Relaxed point defects in YVO4 (I41/a)

Each is one defect in a periodic cell, named by the atoms that it adds and removes. Nearby atoms may have rearranged, and its site needn't be the most stable one. Unless it was free, the lattice is the bulk crystal's, which may come from another functional.

Fe in place of one V atom (FeO40V9Y10, charge -3, atomic moments summing to 1.9 μB), loosely relaxed in r2SCAN:
60
Lattice="7.5419 2.514 -5.6017 -2.514 7.5419 -5.6017 7.5419 2.514 5.6017" pbc="T T T"
O 4.264 7.519 -7.909
O 5.774 10.093 -7.89
Y 7.565 6.251 -7.065
V 5.031 8.795 -7.001
O 1.29 8.037 -6.103
O 6.315 8.024 -6.116
O 3.737 9.541 -6.118
O 8.786 9.544 -6.096
O 1.273 5.538 -5.11
O 6.32 5.521 -5.111
O 3.757 7.034 -5.107
O 8.775 7.028 -5.115
O -1.289 7.054 -5.106
O 11.339 10.574 -5.118
Y 2.506 3.753 -4.197
Y 7.542 3.775 -4.209
V -0.004 6.305 -4.212
V 5.036 6.267 -4.212
V 10.036 6.28 -4.192
Y 2.522 8.822 -4.197
Y 7.517 8.819 -4.204
V 10.08 11.32 -4.191
O 5.803 2.552 -3.295
O 4.292 5.004 -3.288
O 9.283 4.993 -3.297
O -0.774 5.055 -3.295
O 5.801 7.521 -3.295
O 0.737 7.567 -3.286
O 10.808 7.563 -3.299
O 9.307 10.039 -3.298
O 3.298 2.552 -2.293
O 1.771 5.016 -2.316
O 6.797 4.995 -2.291
O 11.79 4.988 -2.292
O 3.261 7.552 -2.316
O 8.309 7.565 -2.306
O 13.318 7.59 -2.283
O 6.799 10.007 -2.28
Y 5.01 8.833 -1.464
V 2.524 1.261 -1.41
V 2.514 6.286 -1.403
V 7.539 6.293 -1.398
V 12.561 6.284 -1.411
Y 10.059 8.798 -1.403
Y 5.058 3.789 -1.342
Y 10.03 3.754 -1.341
O 1.221 2.003 -0.514
O 3.786 5.542 -0.497
O 8.837 5.544 -0.521
O 13.863 5.54 -0.516
O 11.281 7.046 -0.499
O 6.255 7.063 -0.511
O 3.746 3.002 0.49
O 11.341 4.541 0.495
O 8.974 3.009 0.578
O 6.112 4.539 0.576
Fe 7.543 3.773 1.41
Y 5.052 6.269 1.396
O 6.772 2.337 2.218
O 8.311 5.211 2.216

Fe in place of one V atom (FeO40V9Y10, charge +3, atomic moments summing to 1.8 μB), loosely relaxed in r2SCAN:
60
Lattice="7.5419 2.514 -5.6017 -2.514 7.5419 -5.6017 7.5419 2.514 5.6017" pbc="T T T"
O 4.316 7.534 -7.911
O 5.765 10.089 -7.897
Y 7.527 6.331 -6.958
V 5.019 8.822 -6.995
O 1.261 8.073 -6.099
O 3.726 9.544 -6.109
O 8.755 9.526 -6.089
O 6.294 8.117 -6.042
O 1.279 5.55 -5.129
O 6.321 5.589 -5.089
O -1.286 6.987 -5.092
O 3.747 7.019 -5.123
O 8.797 7.036 -5.114
O 11.32 10.564 -5.114
Y 2.549 3.8 -4.247
Y 7.543 3.773 -4.194
V 0.012 6.263 -4.198
V 5.02 6.311 -4.196
V 10.086 6.296 -4.214
Y 2.483 8.775 -4.246
Y 7.563 8.772 -4.153
V 10.033 11.304 -4.213
O 5.728 2.531 -3.317
O -0.697 4.976 -3.27
O 4.299 5.02 -3.305
O 9.358 5.018 -3.317
O 0.732 7.553 -3.307
O 5.725 7.599 -3.269
O 10.79 7.564 -3.281
O 9.323 10.04 -3.277
O 3.185 2.519 -2.359
O 11.905 5.02 -2.359
O 1.803 4.999 -2.312
O 6.81 4.996 -2.297
O 3.227 7.565 -2.31
O 8.258 7.551 -2.308
O 13.329 7.581 -2.299
O 6.785 10.021 -2.304
Y 4.989 3.745 -1.462
Y 10.105 3.8 -1.462
V 2.488 1.246 -1.412
V 2.508 6.286 -1.397
V 7.551 6.265 -1.394
V 12.597 6.296 -1.412
Y 5.043 8.753 -1.357
Y 10.061 8.797 -1.408
O 1.226 1.995 -0.493
O 8.842 5.539 -0.506
O 3.809 5.559 -0.486
O 13.863 5.55 -0.494
O 11.31 7.006 -0.497
O 6.272 6.966 -0.442
O 3.833 3.074 0.461
O 8.724 3.06 0.508
O 6.36 4.486 0.511
O 11.255 4.472 0.467
Fe 7.544 3.774 1.405
Y 5.007 6.313 1.452
O 6.823 2.585 2.286
O 8.258 4.969 2.284

Fe in place of one V atom (FeO40V9Y10, charge +2, atomic moments summing to 1 μB), loosely relaxed in r2SCAN:
60
Lattice="7.5419 2.514 -5.6017 -2.514 7.5419 -5.6017 7.5419 2.514 5.6017" pbc="T T T"
O 4.311 7.533 -7.907
O 5.769 10.088 -7.899
Y 7.527 6.323 -6.971
V 5.021 8.824 -6.995
O 1.266 8.077 -6.1
O 6.299 8.109 -6.052
O 3.729 9.55 -6.113
O 8.765 9.528 -6.09
O 1.282 5.547 -5.119
O 6.315 5.584 -5.093
O -1.282 6.991 -5.093
O 3.748 7.024 -5.117
O 8.785 7.03 -5.108
O 11.329 10.572 -5.109
Y 2.541 3.793 -4.242
Y 7.543 3.774 -4.194
V 0.011 6.262 -4.199
V 5.021 6.311 -4.196
V 10.076 6.296 -4.212
Y 2.487 8.781 -4.243
Y 7.56 8.776 -4.154
V 10.042 11.303 -4.211
O 5.735 2.536 -3.319
O -0.709 4.977 -3.278
O 4.294 5.019 -3.306
O 9.35 5.012 -3.318
O 0.735 7.554 -3.306
O 5.736 7.597 -3.277
O 10.789 7.564 -3.283
O 9.325 10.039 -3.28
O 3.201 2.528 -2.346
O 1.792 4.997 -2.309
O 6.805 4.998 -2.299
O 11.889 5.012 -2.346
O 3.237 7.569 -2.309
O 8.264 7.553 -2.303
O 13.32 7.582 -2.295
O 6.792 10.02 -2.298
Y 4.993 3.748 -1.453
Y 10.098 3.796 -1.454
V 2.496 1.249 -1.413
V 2.511 6.285 -1.401
V 7.55 6.263 -1.393
V 12.59 6.295 -1.414
Y 5.045 8.76 -1.368
Y 10.059 8.798 -1.398
O 1.228 1.996 -0.494
O 8.84 5.534 -0.511
O 3.802 5.556 -0.491
O 13.861 5.551 -0.496
O 6.271 6.975 -0.45
O 11.306 7.004 -0.496
O 8.734 3.047 0.507
O 3.828 3.071 0.47
O 6.353 4.497 0.509
O 11.259 4.473 0.474
Fe 7.545 3.773 1.395
Y 5.009 6.311 1.446
O 6.813 2.591 2.284
O 8.268 4.961 2.283

Fe in place of one V atom (FeO112V27Y28, charge -1, atomic moments summing to 3.8 μB), relaxed in r2SCAN:
168
Lattice="0 -5.0279 -11.2035 -2.514 12.5698 -5.6017 12.5698 -2.514 5.6017" pbc="T T T"
V 0.002 6.286 -15.402
O -0.735 5.005 -14.5
O 1.782 5.001 -13.509
O -1.777 7.561 -13.509
Y -0.002 -1.255 -12.602
Y 0 3.771 -12.604
V 2.526 6.278 -12.607
O 3.789 0.522 -11.695
O 1.235 1.99 -11.698
O -1.239 5.541 -11.702
O 3.805 5.548 -11.697
O 1.262 7.011 -11.694
O 3.792 -1.993 -10.704
O 1.237 -0.524 -10.707
O -1.233 3.018 -10.721
O 3.792 3.036 -10.71
O 8.826 3.039 -10.708
O 1.241 4.499 -10.716
O 6.268 4.504 -10.707
O -1.103 8.062 -10.63
Y 0.002 -3.778 -9.802
Y 5.023 -3.772 -9.794
V 2.512 -1.261 -9.797
Y 0.004 1.254 -9.804
Y 5.025 1.257 -9.798
V 2.514 3.773 -9.804
V 7.55 3.771 -9.801
Y -0.018 6.302 -9.802
Y 5.04 6.281 -9.796
O -1.78 10.211 -8.975
O 3.249 -5.012 -8.888
O 1.781 -2.541 -8.897
O 6.807 -2.54 -8.897
O 3.249 0.02 -8.895
O 8.276 0.02 -8.9
O 1.78 2.492 -8.899
O 6.809 2.491 -8.897
O 3.252 5.052 -8.9
O 8.278 5.052 -8.898
O 1.779 7.531 -8.894
O 5.772 -5.008 -7.908
O 4.294 -2.537 -7.903
O 9.319 -2.531 -7.911
O 0.739 0.023 -7.917
O 5.765 0.018 -7.91
O 10.79 0.02 -7.911
O -0.731 2.482 -7.908
O 4.292 2.495 -7.91
O 9.321 2.485 -7.918
O 0.744 5.044 -7.902
O 5.765 5.049 -7.902
O -0.731 7.51 -7.877
O 4.288 7.52 -7.909
O 0.743 10.074 -7.904
Y 2.503 -3.789 -6.956
Y 7.548 -3.773 -7
V 0.002 -1.257 -7.008
V 5.029 -1.26 -6.999
V 10.057 -1.256 -7.004
Y 2.512 1.258 -7
Y 7.541 1.258 -7.001
V -0.007 3.772 -7.005
V 5.026 3.775 -6.999
V 10.054 3.766 -7.008
Y 2.508 6.286 -7.004
Y 7.554 6.302 -6.956
V 0.001 8.798 -6.997
V 5.021 8.803 -7.006
O 11.339 -7.017 -6.1
O 8.786 -5.549 -6.089
O 1.29 -1.987 -6.126
O 6.32 -1.989 -6.1
O 11.334 -1.996 -6.099
O 3.754 -0.511 -6.105
O 8.779 -0.522 -6.098
O 1.271 3.037 -6.093
O 6.3 3.025 -6.104
O 3.735 4.503 -6.1
O 8.767 4.497 -6.128
O 1.28 8.065 -6.085
O 6.283 8.071 -6.091
O -1.28 9.536 -6.099
O 3.743 9.537 -6.096
O 6.325 -4.507 -5.102
O 11.338 -4.508 -5.102
O 3.803 -3.016 -5.12
O 8.783 -3.035 -5.107
O 1.268 0.525 -5.108
O 6.308 0.52 -5.104
O 3.744 1.994 -5.104
O 8.788 1.987 -5.11
O 6.254 5.527 -5.119
O 1.271 5.551 -5.107
O -1.285 7.02 -5.107
O 3.734 7.018 -5.103
O 1.281 10.579 -5.105
O -1.271 12.047 -5.109
O 8.645 7.019 -5.029
V 5.045 -3.77 -4.196
V 10.059 -3.773 -4.199
Y 2.496 -1.275 -4.202
Y 7.543 -1.257 -4.201
V 10.06 1.24 -4.207
V -0.005 1.274 -4.207
V 5.026 1.258 -4.199
Y 2.51 3.773 -4.202
Y 7.559 3.787 -4.202
V -0.007 6.29 -4.204
V 5.011 6.281 -4.195
Fe 10.056 6.285 -4.2
Y 2.514 8.8 -4.199
Y 7.561 8.78 -4.2
O 9.318 4.875 -3.373
O 9.324 -5.043 -3.288
O 5.779 -2.492 -3.284
O 10.796 -2.495 -3.294
O 4.297 -0.015 -3.288
O 9.322 -0.038 -3.299
O 5.755 2.531 -3.287
O 10.811 2.485 -3.283
O 0.731 2.551 -3.296
O -0.741 5.012 -3.296
O 4.274 5.006 -3.282
O 0.732 7.565 -3.295
O 5.76 7.552 -3.291
O 4.294 10.034 -3.294
O 11.836 -5.052 -2.304
O 8.281 -2.493 -2.307
O 1.787 0.003 -2.306
O 6.806 -0.029 -2.302
O 3.245 2.545 -2.3
O 8.267 2.512 -2.308
O 1.772 5.009 -2.304
O 6.797 5.009 -2.302
O 3.247 7.563 -2.305
O 8.27 7.574 -2.274
O 6.799 10.04 -2.296
Y 5.025 -1.254 -1.399
Y 10.057 -1.26 -1.399
V 7.536 1.249 -1.392
V 2.516 1.266 -1.39
Y 5.028 3.77 -1.398
Y 10.035 3.784 -1.446
V 2.513 6.284 -1.4
V 7.536 6.286 -1.395
Y 5.033 8.796 -1.401
Y 10.074 8.79 -1.444
O 11.297 -3.029 -0.497
O 3.794 0.525 -0.486
O 8.819 0.518 -0.49
O 1.234 1.999 -0.488
O 6.257 1.99 -0.489
O 11.287 1.999 -0.502
O 8.817 5.55 -0.495
O 6.256 7.018 -0.484
O 8.817 -1.988 0.491
O 6.264 -0.523 0.498
O 11.287 -0.504 0.486
O 8.81 3.038 0.487
O 6.261 4.505 0.496
V 7.545 -1.257 1.401
Y 10.053 1.267 1.394
V 7.539 3.769 1.401
Y 10.054 6.285 1.395
O 11.813 -2.482 2.32
O 8.28 0.024 2.306
O 10.786 0.038 3.299
V 10.062 -1.255 4.199

Fe in place of one V atom (FeO112V27Y28, charge +1, atomic moments summing to 1.9 μB), relaxed in r2SCAN:
168
Lattice="0 -5.0279 -11.2035 -2.514 12.5698 -5.6017 12.5698 -2.514 5.6017" pbc="T T T"
O -0.735 5.013 -14.495
O 1.773 5.015 -13.51
O -1.775 7.579 -13.491
V 2.512 1.26 -12.604
Y -0.005 3.778 -12.602
Y 5.018 3.774 -12.597
V 2.498 6.294 -12.596
O 3.794 0.524 -11.702
O 1.233 1.995 -11.699
O -1.243 5.587 -11.673
O 3.777 5.555 -11.694
O 1.207 7.025 -11.691
O 3.795 -1.989 -10.721
O 1.235 -0.519 -10.716
O 3.791 3.034 -10.708
O 8.815 3.031 -10.707
O -1.239 3.058 -10.7
O 1.234 4.502 -10.706
O 6.259 4.506 -10.711
O -1.322 8.064 -10.693
Y -0.001 -3.763 -9.797
V 2.518 -1.252 -9.816
Y -0.007 1.259 -9.803
Y 5.032 1.254 -9.811
V 2.515 3.766 -9.8
V 7.535 3.77 -9.805
Y 0.024 6.246 -9.773
Y 5.016 6.287 -9.808
O 3.25 -5 -8.905
O 1.778 -2.527 -8.905
O 6.807 -2.53 -8.899
O 3.249 0.022 -8.903
O 8.282 0.022 -8.904
O 1.774 2.492 -8.895
O 6.806 2.493 -8.897
O 3.242 5.046 -8.892
O 8.278 5.046 -8.897
O 1.778 7.513 -8.89
O -1.778 9.994 -8.913
O 5.748 -5.003 -7.904
O 4.295 -2.529 -7.923
O 9.321 -2.538 -7.908
O 0.725 0.024 -7.908
O 5.77 0.022 -7.918
O 10.79 0.023 -7.904
O -0.739 2.495 -7.903
O 4.287 2.49 -7.915
O 9.33 2.493 -7.906
O 0.735 5.042 -7.9
O 5.759 5.044 -7.92
O -0.736 7.504 -7.9
O 4.302 7.52 -7.9
O 0.703 10.069 -7.931
V 10.049 -6.277 -6.991
Y 7.534 -3.766 -7.002
Y 2.537 -3.748 -7.039
V 0.007 -1.26 -7
V 5.035 -1.253 -7.014
V 10.054 -1.258 -7.002
Y 2.51 1.257 -7.011
Y 7.548 1.254 -7.012
V 0.003 3.761 -6.992
V 5.022 3.765 -7.011
V 10.048 3.779 -7.001
Y 2.521 6.288 -6.992
Y 7.518 6.266 -7.037
V -0.002 8.79 -7.001
V 5.038 8.795 -6.991
O 11.326 -7.018 -6.083
O 8.769 -5.543 -6.094
O 1.296 -1.993 -6.105
O 6.298 -1.99 -6.096
O 11.331 -1.987 -6.09
O 3.756 -0.522 -6.103
O 8.776 -0.523 -6.095
O 1.281 3.031 -6.089
O 6.301 3.035 -6.1
O 3.757 4.505 -6.095
O 8.759 4.509 -6.103
O 1.284 8.071 -6.097
O 6.331 8.065 -6.088
O -1.286 9.537 -6.111
O 3.756 9.533 -6.094
O 6.289 -4.504 -5.107
O 11.332 -4.502 -5.104
O 3.72 -3.052 -5.111
O 8.772 -3.035 -5.106
O 1.284 0.515 -5.112
O 6.307 0.526 -5.115
O 3.751 1.986 -5.115
O 8.772 1.995 -5.111
O 1.286 5.552 -5.103
O 6.334 5.567 -5.112
O -1.269 7.02 -5.102
O 3.764 7.023 -5.106
O 8.864 7.02 -5.091
O 1.271 10.578 -5.114
O -1.287 12.049 -5.099
V 5.013 -3.775 -4.201
V 10.05 -3.769 -4.201
Y 7.539 -1.258 -4.201
Y 2.552 -1.234 -4.23
V 0.008 1.243 -4.198
V 5.029 1.257 -4.209
V 10.048 1.269 -4.196
Y 7.506 3.749 -4.231
Y 2.52 3.769 -4.199
V 0.008 6.282 -4.192
V 5.043 6.293 -4.203
Fe 10.056 6.286 -4.2
Y 2.513 8.802 -4.199
Y 7.518 8.84 -4.17
V -0.001 11.315 -4.202
O 9.317 -5.054 -3.299
O 5.744 -2.494 -3.301
O 10.783 -2.495 -3.287
O 4.297 -0.024 -3.302
O 9.318 -0.011 -3.293
O 0.737 2.523 -3.295
O 5.762 2.538 -3.303
O 10.776 2.562 -3.289
O -0.73 5.005 -3.289
O 4.315 5.009 -3.304
O 9.321 5.093 -3.309
O 0.736 7.565 -3.289
O 5.767 7.571 -3.29
O 4.292 10.039 -3.293
O 11.831 -5.058 -2.289
O 8.272 -2.495 -2.304
O 1.777 -0.047 -2.315
O 6.806 -0.015 -2.311
O 3.252 2.527 -2.313
O 8.282 2.558 -2.315
O 1.786 5.007 -2.31
O 6.843 5.015 -2.332
O 3.248 7.565 -2.308
O 8.281 7.583 -2.301
O 6.804 10.043 -2.303
Y 5.025 -1.262 -1.403
Y 10.054 -1.262 -1.399
V 2.51 1.247 -1.415
V 7.549 1.266 -1.414
Y 10.08 3.747 -1.364
Y 0.002 3.772 -1.4
Y 5.035 3.775 -1.406
V 7.55 6.295 -1.403
Y 10.035 8.821 -1.364
O 11.296 -3.068 -0.47
O 3.788 0.519 -0.503
O 8.823 0.53 -0.503
O 1.236 1.981 -0.504
O 6.271 1.994 -0.503
O 11.297 1.984 -0.478
O 8.835 5.548 -0.513
O 6.264 7.015 -0.5
O 8.818 -1.984 0.497
O 6.259 -0.521 0.489
O 11.295 -0.546 0.501
O 8.831 3.032 0.498
O 6.273 4.504 0.483
V 7.533 -1.251 1.402
Y 10.058 1.247 1.409
Y 5.033 1.26 1.387
V 7.547 3.771 1.396
Y 10.061 6.285 1.4
O 11.851 -2.562 2.313
O 8.268 0.024 2.309
O 10.791 0.014 3.298

Fe in place of one V atom (FeO112V27Y28, charge -2, atomic moments summing to 4.8 μB), loosely relaxed in r2SCAN:
168
Lattice="0 -5.0279 -11.2035 -2.514 12.5698 -5.6017 12.5698 -2.514 5.6017" pbc="T T T"
V 0.003 6.284 -15.402
O -0.729 4.999 -14.502
O 1.789 4.99 -13.515
O -1.783 7.537 -13.543
Y 0.008 3.764 -12.605
V 2.544 6.27 -12.621
O 3.789 0.52 -11.692
O 1.241 1.984 -11.697
O -1.229 5.495 -11.718
O 3.819 5.54 -11.707
O 1.294 7.003 -11.703
O -1.106 8.006 -10.768
O 3.788 -1.994 -10.7
O 1.235 -0.522 -10.703
O -1.228 3.005 -10.721
O 3.793 3.035 -10.711
O 8.832 3.049 -10.704
O 1.244 4.499 -10.717
O 6.269 4.502 -10.71
Y -0.002 -3.78 -9.808
Y 5.025 -3.772 -9.788
V 2.508 -1.263 -9.791
V 7.538 -1.254 -9.795
Y 0.007 1.252 -9.794
Y 5.031 1.264 -9.795
Y 10.05 1.266 -9.799
V 2.514 3.772 -9.804
V 7.551 3.773 -9.8
Y -0.043 6.337 -9.842
Y 5.041 6.279 -9.803
O 3.255 -5.018 -8.882
O 1.785 -2.546 -8.894
O 6.811 -2.539 -8.89
O 3.25 0.02 -8.892
O 8.278 0.02 -8.886
O 1.781 2.489 -8.899
O 6.81 2.492 -8.894
O 3.25 5.055 -8.905
O 8.269 5.061 -8.901
O 1.776 7.53 -8.908
O -1.724 10.206 -8.841
O 5.787 -5.011 -7.92
O 4.297 -2.534 -7.899
O 9.321 -2.527 -7.909
O 0.743 0.011 -7.907
O 5.765 0.021 -7.903
O 10.793 0.019 -7.912
O -0.732 2.486 -7.913
O 4.289 2.493 -7.906
O 9.319 2.497 -7.906
O 0.739 5.045 -7.911
O 5.76 5.048 -7.902
O -0.725 7.517 -7.898
O 4.277 7.518 -7.924
O 0.786 10.084 -7.888
Y 7.549 -3.775 -6.996
V -0.009 -1.259 -6.992
V 5.028 -1.258 -6.992
V 10.059 -1.254 -6.999
Y 2.509 1.251 -6.992
Y 7.539 1.273 -6.994
V -0.007 3.776 -7.007
V 5.026 3.774 -6.996
V 10.068 3.77 -6.992
Y 2.498 6.29 -7.012
V -0.003 8.811 -7.015
V 5.005 8.809 -7.025
Y 2.482 -3.808 -6.944
Y 7.576 6.317 -6.948
O 11.34 -7.015 -6.108
O 8.791 -5.549 -6.092
O 1.282 -1.98 -6.107
O 6.322 -1.99 -6.096
O 11.338 -1.999 -6.101
O 3.752 -0.517 -6.095
O 8.782 -0.516 -6.097
O 1.271 3.036 -6.098
O 6.3 3.034 -6.095
O 3.731 4.507 -6.103
O 8.775 4.492 -6.109
O 1.265 8.062 -6.097
O 6.253 8.073 -6.103
O -1.26 9.527 -6.069
O 3.737 9.539 -6.101
O 8.649 7.075 -5.168
O 6.331 -4.51 -5.106
O 11.335 -4.506 -5.11
O 3.805 -3.017 -5.112
O 8.787 -3.029 -5.113
O 1.27 0.525 -5.098
O 6.311 0.521 -5.102
O 3.742 1.997 -5.103
O 8.787 1.989 -5.101
O 1.266 5.547 -5.114
O 6.252 5.527 -5.112
O -1.294 7.018 -5.102
O 3.725 7.016 -5.108
O 1.29 10.585 -5.098
O -1.259 12.052 -5.12
V 5.053 -3.769 -4.196
V 10.059 -3.771 -4.202
Y 2.463 -1.3 -4.163
Y 7.543 -1.255 -4.201
V 10.066 1.237 -4.211
V -0.008 1.28 -4.209
V 5.026 1.26 -4.199
Y 2.506 3.77 -4.207
Y 7.592 3.814 -4.163
V -0.009 6.29 -4.21
V 5.003 6.277 -4.199
Fe 10.056 6.285 -4.203
Y 7.587 8.743 -4.24
Y 2.511 8.797 -4.212
O 9.319 -5.036 -3.287
O 5.791 -2.491 -3.286
O 10.793 -2.487 -3.305
O 4.295 -0.01 -3.288
O 9.322 -0.035 -3.301
O 5.756 2.529 -3.286
O 10.811 2.487 -3.295
O 0.731 2.556 -3.297
O -0.74 5.013 -3.297
O 4.26 5.005 -3.286
O 0.736 7.56 -3.299
O 5.758 7.552 -3.305
O 4.295 10.03 -3.297
O 9.26 4.881 -3.238
O 11.843 -5.029 -2.336
O 8.285 -2.485 -2.311
O 1.789 0.029 -2.299
O 6.809 -0.032 -2.298
O 8.263 2.491 -2.299
O 3.243 2.553 -2.296
O 1.769 5.008 -2.304
O 6.752 5 -2.284
O 3.25 7.561 -2.307
O 8.26 7.566 -2.293
O 6.805 10.036 -2.306
Y 10.019 3.811 -1.458
Y 10.089 8.763 -1.457
Y 5.03 -1.249 -1.398
Y 10.056 -1.246 -1.402
V 7.53 1.242 -1.379
V 2.52 1.278 -1.378
Y -0.003 3.767 -1.403
Y 5.022 3.767 -1.397
V 2.518 6.281 -1.403
V 7.54 6.274 -1.409
Y 5.049 8.788 -1.405
O 11.288 -2.984 -0.516
O 3.802 0.531 -0.482
O 8.819 0.517 -0.478
O 1.232 2.009 -0.478
O 6.25 1.991 -0.482
O 11.287 2.003 -0.508
O 8.795 5.558 -0.461
O 6.267 7.016 -0.492
O 8.817 -1.994 0.491
O 6.274 -0.519 0.498
O 11.285 -0.494 0.486
O 8.805 3.039 0.49
O 6.25 4.501 0.512
V 7.553 -1.259 1.404
Y 10.058 1.267 1.393
O 11.813 -2.484 2.308
O 8.291 0.023 2.307
O 10.789 0.038 3.294
V 10.062 -1.259 4.192

Fe in place of one V atom (FeO112V27Y28, atomic moments summing to 2.8 μB), relaxed in r2SCAN:
168
Lattice="0 -5.0279 -11.2035 -2.514 12.5698 -5.6017 12.5698 -2.514 5.6017" pbc="T T T"
V 0 6.29 -15.398
O -0.737 5.013 -14.492
O 1.774 5.016 -13.499
O -1.782 7.575 -13.496
Y -0.002 -1.252 -12.601
V 2.512 1.264 -12.6
Y -0.009 3.781 -12.597
Y 5.024 3.776 -12.601
V 2.497 6.295 -12.584
O 3.793 0.529 -11.696
O 1.234 2.002 -11.696
O -1.244 5.577 -11.675
O 3.779 5.556 -11.687
O 1.208 7.031 -11.684
O 3.792 -1.988 -10.707
O 1.236 -0.514 -10.711
O -1.238 3.038 -10.71
O 3.789 3.042 -10.708
O 8.824 3.033 -10.716
O 1.228 4.516 -10.702
O 6.262 4.504 -10.709
O -1.282 8.114 -10.643
Y 0 -3.769 -9.8
Y 5.026 -3.772 -9.797
V 2.513 -1.25 -9.805
Y -0.005 1.261 -9.802
Y 5.03 1.261 -9.804
V 2.51 3.779 -9.803
V 7.546 3.767 -9.811
Y -0.019 6.294 -9.781
Y 5.031 6.284 -9.796
O -1.731 10.172 -8.95
O 3.243 -5.002 -8.888
O 1.776 -2.528 -8.9
O 6.805 -2.537 -8.891
O 3.247 0.028 -8.897
O 8.282 0.017 -8.899
O 1.773 2.504 -8.896
O 6.812 2.491 -8.9
O 8.28 5.045 -8.903
O 3.247 5.052 -8.891
O 1.767 7.526 -8.884
O 5.751 -5.005 -7.894
O 4.286 -2.53 -7.907
O 9.318 -2.54 -7.905
O 0.723 0.036 -7.914
O 5.77 0.022 -7.915
O 10.791 0.019 -7.906
O -0.738 2.493 -7.903
O 4.287 2.494 -7.916
O 9.334 2.48 -7.915
O 5.769 5.045 -7.907
O 0.728 5.064 -7.903
O -0.772 7.546 -7.915
O 4.3 7.518 -7.896
O 0.736 10.081 -7.9
Y 2.503 -3.752 -6.995
Y 7.54 -3.774 -6.995
V 0.008 -1.257 -7.005
V 5.034 -1.254 -7.006
V 10.055 -1.26 -7.003
Y 2.507 1.263 -7.005
Y 7.548 1.254 -7.006
V -0.005 3.777 -7.002
V 5.023 3.768 -7.006
V 10.048 3.772 -7.006
Y 2.514 6.288 -6.996
Y 7.553 6.267 -6.997
V -0.002 8.804 -7
V 5.04 8.788 -6.983
O 11.336 -7.018 -6.093
O 8.778 -5.556 -6.093
O 1.312 -1.963 -6.132
O 6.307 -1.991 -6.095
O 11.331 -1.992 -6.091
O 3.763 -0.508 -6.104
O 8.777 -0.528 -6.095
O 1.275 3.047 -6.097
O 6.293 3.023 -6.103
O 3.748 4.507 -6.097
O 8.742 4.477 -6.134
O 1.269 8.063 -6.094
O 6.331 8.054 -6.083
O -1.277 9.545 -6.097
O 3.757 9.528 -6.086
O 6.3 -4.509 -5.097
O 11.334 -4.505 -5.101
O 3.753 -3.034 -5.108
O 8.774 -3.043 -5.1
O 1.274 0.531 -5.109
O 6.312 0.523 -5.104
O 3.743 1.991 -5.106
O 8.781 1.981 -5.107
O 6.303 5.549 -5.11
O 1.28 5.556 -5.102
O -1.278 7.02 -5.11
O 3.755 7.023 -5.101
O 1.28 10.58 -5.098
O -1.276 12.052 -5.103
O 8.826 6.967 -5.042
V 5.022 -3.771 -4.193
V 10.054 -3.775 -4.194
Y 7.539 -1.262 -4.196
Y 2.528 -1.242 -4.211
V 10.052 1.247 -4.195
V 0.001 1.264 -4.198
V 5.028 1.257 -4.204
Y 2.515 3.776 -4.199
Y 7.529 3.756 -4.212
V -0.001 6.29 -4.199
V 5.034 6.286 -4.195
Y 2.512 8.799 -4.194
Y 7.562 8.787 -4.18
Fe 10.057 6.284 -4.074
O 9.325 -5.056 -3.289
O 5.76 -2.494 -3.29
O 10.79 -2.499 -3.286
O 4.302 -0.015 -3.287
O 9.322 -0.036 -3.292
O 0.733 2.547 -3.295
O 5.755 2.53 -3.288
O 10.795 2.516 -3.282
O 9.274 4.909 -3.349
O -0.737 5.012 -3.292
O 4.296 5.009 -3.292
O 0.73 7.57 -3.291
O 5.775 7.56 -3.284
O 4.291 10.033 -3.286
O 11.838 -5.06 -2.293
O 8.28 -2.506 -2.295
O 1.787 -0.001 -2.304
O 6.81 -0.034 -2.297
O 3.247 2.546 -2.3
O 8.271 2.512 -2.303
O 1.778 5.015 -2.304
O 6.808 5.004 -2.302
O 8.315 7.538 -2.315
O 3.249 7.567 -2.306
O 6.812 10.024 -2.302
Y 5.03 -1.258 -1.393
Y 10.06 -1.269 -1.39
V 7.54 1.244 -1.388
V 2.518 1.268 -1.39
Y 5.03 3.771 -1.397
Y 10.043 3.761 -1.41
V 7.545 6.28 -1.4
Y 10.07 8.809 -1.411
O 11.299 -3.063 -0.471
O 3.795 0.525 -0.486
O 8.823 0.51 -0.485
O 1.233 1.999 -0.489
O 6.261 1.986 -0.486
O 11.288 1.992 -0.489
O 8.821 5.541 -0.498
O 6.274 7.027 -0.497
O 8.827 -2.005 0.507
O 6.266 -0.527 0.502
O 11.291 -0.525 0.494
O 8.816 3.029 0.495
O 6.265 4.505 0.496
V 7.545 -1.264 1.405
Y 10.055 1.254 1.405
V 7.541 3.767 1.403
Y 10.059 6.282 1.396
O 11.83 -2.518 2.32
O 8.274 0.014 2.316
O 10.789 0.023 3.3
V 10.057 -1.26 4.202
